Relaxed structures: P2/c YTaO4(001) on Fm-3m MgS(100)

1 cell of YTaO4(001) on 2 of MgS(100), with [010] along [001]; the film is strained by +1.4% and −4.6% in the plane and +1.2% along its normal. The learned potential PET-MAD placed the film on the substrate, for up to three pairs of terminations. DFT then relaxed up to 6 Å on each side of the interface, with the rest of the substrate held and the rest of the film rigid, and the same atoms of each slab alone.

The interface (14 Mg, 28 O, 14 S, 7 Ta and 7 Y atoms), relaxed in r2SCAN+rVV10:
70
Lattice="3.6629 3.6629 0 -3.6629 3.6629 0 0 0 50.4" pbc="T T F"
S -1.833 5.491 7.452
S 1.83 5.491 7.452
Mg -0.003 3.662 7.636
Mg 3.66 3.662 7.636
Mg 1.831 1.831 10.064
S -0.001 3.66 10.143
Mg 1.831 5.494 10.064
S -0.001 7.323 10.143
Mg 0 0 12.707
S -1.831 1.832 12.707
S 1.831 1.831 12.707
Mg 0 3.663 12.707
S 0 0 15.297
Mg -1.831 1.831 15.297
Mg 1.831 1.831 15.297
S 0 3.663 15.297
Mg 0 0 17.887
S -1.831 1.831 17.887
S 1.831 1.831 17.887
Mg 0 3.663 17.887
Mg -1.784 1.83 20.506
Mg 1.794 1.842 20.512
S -0.001 3.702 20.478
S 0.009 7.296 20.463
Mg -0.007 3.782 23.041
Mg 0.025 7.233 22.99
S -1.716 1.82 23.148
S 1.722 1.856 23.096
O 0.02 7.048 24.99
O -0.12 3.965 25.066
Y -0.266 1.832 25.826
Ta -0.211 5.547 26.05
O 1.707 2.075 26.728
O 1.46 5.348 27.045
O 3.633 3.677 27.528
O -0.485 3.579 27.69
Ta -2.131 3.42 28.6
Y 1.628 3.524 28.606
O -2.146 5.08 29.437
O -1.733 1.913 29.776
O -0.176 6.867 30.096
O 0.253 3.693 30.465
Y 0.087 1.565 31.27
Ta 0.216 5.376 31.278
O -1.461 5.337 32.086
O 1.717 4.956 32.509
O -3.247 3.366 32.693
O -0.069 2.987 33.112
Ta -1.745 2.945 33.923
Y 2.046 3.092 33.931
O -1.787 4.628 34.735
O -1.317 1.492 35.169
O 0.216 6.398 35.353
O 0.684 3.262 35.784
Y 0.518 1.134 36.589
Ta 0.647 4.945 36.597
O -1.03 4.906 37.406
O 2.162 4.548 37.77
O -2.829 2.941 38.076
O 0.373 2.575 38.433
Ta -1.294 2.547 39.252
Y 2.474 2.662 39.264
O -1.244 4.213 40.128
O -0.968 1.01 40.339
O 0.645 6.112 40.846
O 1.065 2.746 41.165
Y -2.826 4.424 41.933
Ta 0.897 4.478 41.901
O -0.697 4.462 42.832
O 2.384 4.655 42.963

The strained slab of P2/c YTaO4(001) alone (28 O, 7 Ta and 7 Y atoms), relaxed in r2SCAN+rVV10:
42
Lattice="3.6629 3.6629 0 -3.6629 3.6629 0 0 0 32" pbc="T T F"
O -0.038 7.112 6.984
O -0.221 4.056 7.112
Y -0.262 1.915 7.973
Ta -0.213 5.639 8.062
O 1.703 2.142 8.776
O 1.448 5.394 9.09
O -0.021 0.092 9.592
O -0.473 3.55 9.791
Ta -2.134 3.454 10.674
Y 1.637 3.566 10.671
O -2.122 5.116 11.503
O -1.734 1.942 11.851
O -0.164 6.905 12.163
O 0.263 3.726 12.534
Y 0.098 1.598 13.339
Ta 0.227 5.41 13.347
O -1.451 5.37 14.155
O 1.727 4.989 14.578
O -3.236 3.399 14.762
O -0.059 3.02 15.181
Ta -1.734 2.978 15.992
Y 2.056 3.125 16
O -1.777 4.661 16.804
O -1.307 1.526 17.238
O 0.227 6.432 17.422
O 0.694 3.295 17.853
Y 0.529 1.167 18.658
Ta 0.658 4.978 18.666
O -1.02 4.939 19.475
O 2.172 4.581 19.838
O -2.818 2.974 20.145
O 0.383 2.608 20.502
Ta -1.283 2.58 21.321
Y 2.484 2.695 21.333
O -1.234 4.246 22.197
O -0.957 1.043 22.407
O 0.656 6.145 22.915
O 1.075 2.78 23.234
Y -2.816 4.458 24.002
Ta 0.907 4.512 23.97
O -0.686 4.495 24.901
O 2.394 4.688 25.032
